Relaxed structures from a DFT study of one N2 molecule in amorphous sp²-bonded BN

They can include metastable forms, forms that only their symmetry keeps from distorting, and reference structures, such as a clean host or a free molecule. Many lattices were held, and may come from another functional. Learned potentials proposed many of the starting structures, and made any amorphous part.

A cell of the film with one added N2 (66 B and 68 N atoms), relaxed in r2SCAN+rVV10:
134
Lattice="10.7095 0.0371 0.2202 0.0365 11.1966 -0.1122 0.2202 -0.1127 10.8775" pbc="T T T"
N 2.174 4.336 0.054
N 4.51 5.339 0.07
N 5.901 3.254 0.175
N 3.971 1.635 0.286
N 2.665 7.07 0.337
N 6.755 0.887 0.421
B 6.996 2.347 0.5
B 9.298 7.555 0.505
B 9.748 3.119 0.599
B 5.712 4.637 0.623
B 3.449 8.243 0.565
N 8.212 3.004 0.847
N 10.292 1.687 0.878
B 3.537 6.032 0.925
N 5.87 9.786 0.857
B 9.826 9.882 0.889
B 2.271 3.599 1.278
N 8.533 6.503 1.251
N 10.126 8.482 1.254
B 6.607 11.03 1.278
B 0.691 1.614 1.51
B 3.802 1.977 1.677
B 5.589 8.616 1.728
N 6.494 5.098 1.78
B 7.156 6.425 1.795
N 4.196 8.221 1.816
N 3.594 3.429 1.901
N 9.755 4.244 1.879
B 9.599 5.753 1.912
N 1.174 2.948 1.992
B 8.385 3.592 2.085
N 9.656 10.66 2.111
N 1.194 0.426 2.198
N 3.621 5.836 2.377
N 6.513 7.617 2.43
B 0.144 3.783 2.513
B 10.715 7.98 2.541
N 7.236 11.142 2.611
B 4.091 4.474 2.709
N 10.569 6.519 2.706
N 3.628 1.074 2.776
B 3.718 7.198 2.816
B 8.447 10.393 2.848
B 10.727 11.085 2.9
B 2.413 0.344 3.005
B 6.445 4.205 3.009
N 7.653 3.478 3.347
N 0.933 8.571 3.31
N 5.19 4.079 3.641
B 0.356 5.826 3.69
N 0.131 4.395 3.791
B 5.989 7.721 3.812
B 6.789 0.58 3.945
B 1.11 9.928 3.901
B 4.343 1.316 4.049
N 8.545 9.552 4.027
N 2.377 10.668 4.039
B 1.743 7.623 4.106
N 3.174 7.653 4.113
N 6.112 9.099 4.298
N 5.402 0.358 4.39
N 10.67 10.825 4.38
B 8.126 2.705 4.539
N 1.102 6.497 4.744
N 5.32 6.798 4.716
B 5.2 10.141 4.683
N 7.81 1.335 4.843
B 7.468 8.997 4.79
B 4.645 3.627 4.928
B 9.444 10.261 4.881
N 3.919 2.383 4.989
B 4.044 7.365 5.171
B 10.307 4.145 5.287
B 3.035 10.847 5.322
B 5.747 5.686 5.493
N 8.937 3.509 5.563
N 4.098 9.914 5.554
N 7.185 5.72 5.809
B 1.414 5.642 5.916
N 4.735 4.624 5.992
N 0.396 4.662 6.101
N 7.786 8.341 6.092
B 8.334 0.773 6.196
B 3.195 2.028 6.207
N 8.848 10.583 6.194
B 7.914 4.556 6.271
N 2.817 0.637 6.486
B 7.613 6.983 6.592
N 3.786 7.719 6.577
B 3.806 9.146 6.724
B 3.493 4.487 6.789
N 2.515 5.633 6.941
B 8.412 9.38 6.941
N 5.706 0.762 7.167
B 9.033 2.979 7.185
N 3.108 3.074 7.216
N 8.458 1.633 7.312
N 5.815 1.863 7.312
B 2.97 6.957 7.46
N 8.127 4.191 7.599
B 10.707 4.419 7.662
B 3.136 0.097 7.825
N 10.387 3.07 7.874
N 8.077 6.735 7.947
N 3.335 9.83 7.918
B 8.67 5.419 8.114
N 8.76 9.09 8.342
N 10.077 5.472 8.431
B 3.406 2.513 8.523
B 8.622 1.062 8.61
N 2.691 7.553 8.782
B 8.749 7.729 8.768
N 3.348 1.072 8.864
N 7.757 -0.041 9.037
B 3.308 8.891 9.059
B 10.317 2.736 9.248
B 8.832 10.161 9.325
N 4.187 3.343 9.425
N 9.601 1.497 9.548
B 10.483 6.309 9.467
N 5.358 10.927 9.657
N 1.041 5.913 9.873
B 2.194 6.811 9.948
N 9.558 7.341 9.93
B 6.69 0.202 9.975
B 4.194 0.662 9.982
N 10.73 3.591 10.329
B 3.759 4.391 10.284
B 1.1 4.536 10.276
N 3.904 9.106 10.401
B 4.876 2.658 10.517
N 9.69 10.443 10.518
B 5.124 9.882 10.612
B 9.906 0.73 10.736

A cell of the film with one added N2 (66 B and 68 N atoms), relaxed in r2SCAN+rVV10:
134
Lattice="10.7095 0.0371 0.2202 0.0365 11.1966 -0.1122 0.2202 -0.1127 10.8775" pbc="T T T"
N 2.172 4.186 0.035
N 4.492 5.207 0.097
N 5.908 3.158 0.178
N 3.973 1.551 0.268
N 2.674 6.957 0.318
N 6.741 0.79 0.383
B 9.332 7.473 0.434
B 7.001 2.244 0.477
B 9.75 3.013 0.554
B 5.717 4.538 0.622
B 3.422 8.149 0.566
N 10.303 1.583 0.825
N 8.22 2.895 0.822
B 3.532 5.924 0.932
N 5.819 9.719 0.872
B 9.82 9.803 0.864
N 8.54 6.43 1.169
N 10.126 8.406 1.22
B 2.261 3.482 1.278
B 6.573 10.957 1.26
B 0.69 1.507 1.474
B 3.807 1.879 1.667
N 6.523 5.025 1.747
B 7.171 6.36 1.747
B 5.569 8.535 1.726
N 9.761 4.171 1.813
N 4.177 8.12 1.816
N 3.579 3.322 1.917
B 9.597 5.676 1.853
N 1.153 2.839 1.985
B 8.389 3.521 2.041
N 9.652 10.592 2.081
N 1.207 0.319 2.161
N 3.599 5.734 2.381
N 6.521 7.539 2.398
B 0.123 3.694 2.474
B 10.691 7.9 2.52
N 7.217 11.108 2.582
B 4.084 4.376 2.707
N 10.541 6.439 2.681
N 3.641 0.968 2.763
B 3.691 7.099 2.814
B 8.435 10.371 2.815
B 10.733 11.001 2.869
B 2.422 0.237 2.982
B 6.464 4.145 2.98
N 7.67 3.418 3.311
N 0.893 8.484 3.312
N 5.211 4.014 3.615
B 0.308 5.733 3.669
B 5.988 7.647 3.781
B 6.767 0.516 3.93
B 1.098 9.846 3.888
B 4.354 1.228 4.037
N 10.785 4.342 3.972
N 8.53 9.56 4.01
N 2.378 10.565 4.021
B 1.696 7.522 4.103
N 3.128 7.552 4.102
N 6.111 9.027 4.243
N 5.396 0.27 4.411
N 10.676 10.774 4.354
B 8.106 2.638 4.506
N 1.056 6.388 4.737
N 5.3 6.742 4.691
B 7.465 8.968 4.744
B 5.202 10.051 4.677
N 7.764 1.282 4.821
B 4.686 3.559 4.906
B 9.435 10.259 4.864
N 3.965 2.315 4.963
B 4.013 7.286 5.151
B 10.31 4.008 5.261
B 3.052 10.755 5.296
N 8.911 3.422 5.545
B 5.761 5.64 5.464
N 4.104 9.808 5.544
N 7.21 5.687 5.748
B 1.42 5.509 5.883
N 4.775 4.558 5.972
N 7.803 8.325 6.04
N 0.46 4.461 6.057
B 8.219 0.731 6.201
B 3.259 1.95 6.182
B 7.919 4.514 6.224
N 8.841 10.582 6.179
N 2.874 0.559 6.451
B 7.706 6.945 6.493
N 3.748 7.632 6.557
B 3.79 9.051 6.714
B 3.526 4.412 6.761
N 2.519 5.537 6.906
B 8.442 9.348 6.898
B 8.932 2.896 7.169
N 3.16 2.998 7.185
N 8.229 1.597 7.334
B 2.942 6.867 7.439
N 8.111 4.162 7.561
B 10.732 4.244 7.609
B 3.186 0.017 7.79
N 10.302 2.922 7.823
N 8.29 6.691 7.785
N 3.33 9.744 7.906
B 8.764 5.353 8.019
N 8.852 9.034 8.276
N 10.16 5.33 8.375
B 3.474 2.436 8.481
B 8.506 0.981 8.601
N 5.561 6.584 8.723
B 8.904 7.666 8.661
N 3.42 0.999 8.812
N 2.67 7.465 8.768
N 7.752 11.015 8.895
B 3.271 8.813 9.055
B 10.257 2.62 9.203
B 8.838 10.073 9.286
N 4.23 3.262 9.397
B 10.545 6.174 9.412
N 6.04 7.328 9.396
N 9.519 1.4 9.518
N 5.336 10.807 9.644
N 1.078 5.772 9.846
B 2.206 6.695 9.931
N 9.642 7.239 9.853
B 6.664 0.078 9.953
B 4.209 0.578 9.959
B 1.111 4.391 10.238
N 10.722 3.469 10.27
B 3.756 4.269 10.284
N 3.842 9.034 10.414
B 4.891 2.566 10.504
N 9.676 10.352 10.491
B 5.076 9.796 10.625
B 9.88 0.632 10.697
